Relaxed structures: InAs/Al0.6875Ga0.3125As0.3125Sb0.6875 on InP(001)

Each layer is strained to the substrate's lattice, and an alloy is one quasirandom cell.

A superlattice of the two layers (Al15As30Ga9In24Sb18), relaxed in r2SCAN:
96
Lattice="8.3226 0 0 0 8.3226 0 0 0 37.2122" pbc="T T T"
In 4.197 0.003 0.783
In 4.164 4.153 0.82
In 8.318 4.179 0.843
In 8.286 8.31 0.812
As 2.088 8.317 2.336
As 2.087 4.164 2.39
As 6.234 4.164 2.403
As 6.233 8.318 2.407
In 2.081 2.064 3.941
In 2.086 6.256 3.949
In 6.24 2.082 3.97
In 6.235 6.239 3.977
As 0.007 2.076 5.526
As 4.153 2.077 5.529
As 0.007 6.244 5.527
As 4.153 6.244 5.539
In 4.16 0.002 7.108
In 0.003 4.159 7.099
In 4.158 4.157 7.104
In 0 8.321 7.103
As 2.079 0 8.673
As 6.243 0 8.675
As 2.079 4.159 8.674
As 6.243 4.159 8.675
In 2.079 2.079 10.244
In 2.081 6.241 10.241
In 6.242 6.243 10.25
In 6.243 2.077 10.252
As 0.005 2.076 11.822
As 4.155 2.074 11.818
As 0.006 6.246 11.816
As 4.156 6.247 11.817
In 4.143 -0.001 13.401
In 0.005 4.163 13.382
In 4.156 4.16 13.379
In 0.02 8.32 13.398
As 6.24 4.165 14.937
As 6.245 8.32 14.942
As 2.082 4.165 14.961
As 2.079 8.32 15.008
In 6.244 2.082 16.497
In 6.239 6.242 16.507
In 2.079 2.105 16.558
In 2.083 6.218 16.568
As 4.191 2.096 18.113
As 8.293 2.106 18.119
As 4.191 6.233 18.126
As 8.293 6.22 18.124
Ga 4.186 0.009 19.446
Al 8.295 0.005 19.413
Al 4.267 4.162 19.477
Ga 8.241 4.16 19.52
Sb 6.241 0.001 21.048
Sb 2.097 4.166 20.973
As 6.233 4.162 20.973
Sb 2.078 8.321 20.971
Ga 2.094 2.084 22.518
Ga 6.224 2.211 22.485
Al 6.235 6.099 22.498
Al 2.079 6.241 22.559
Sb 0.001 2.128 24.045
Sb 4.155 2.12 24.106
Sb 4.164 6.195 24.132
Sb 8.311 6.197 24.12
Al 8.306 0.033 25.605
Al 4.177 0.001 25.662
Al 0.11 4.128 25.737
Ga 4.054 4.152 25.761
Sb 2.056 0.023 27.222
Sb 6.267 0.033 27.235
As 2.062 4.135 27.234
Sb 6.248 4.137 27.208
Al 1.981 6.128 28.677
Al 6.241 2.1 28.846
Al 2.076 2.192 28.763
Al 6.351 6.234 28.755
As 0.011 2.129 30.166
As 4.149 2.127 30.171
As 0.018 6.197 30.18
Sb 4.151 6.219 30.184
Al 0.022 0.012 31.471
Ga 4.13 0.113 31.588
Ga 8.264 4.15 31.631
Al 4.259 4.057 31.694
Sb 2.048 0.027 33.14
Sb 6.263 0.016 33.081
As 6.27 4.129 33.112
Sb 2.073 4.141 33.162
Ga 6.273 2.16 34.605
Al 6.242 6.132 34.561
Ga 2.045 2.079 34.74
Al 2.081 6.249 34.711
Sb 4.194 2.097 36.195
Sb 4.205 6.22 36.211
Sb 8.28 6.228 36.213
Sb 8.283 2.099 36.262
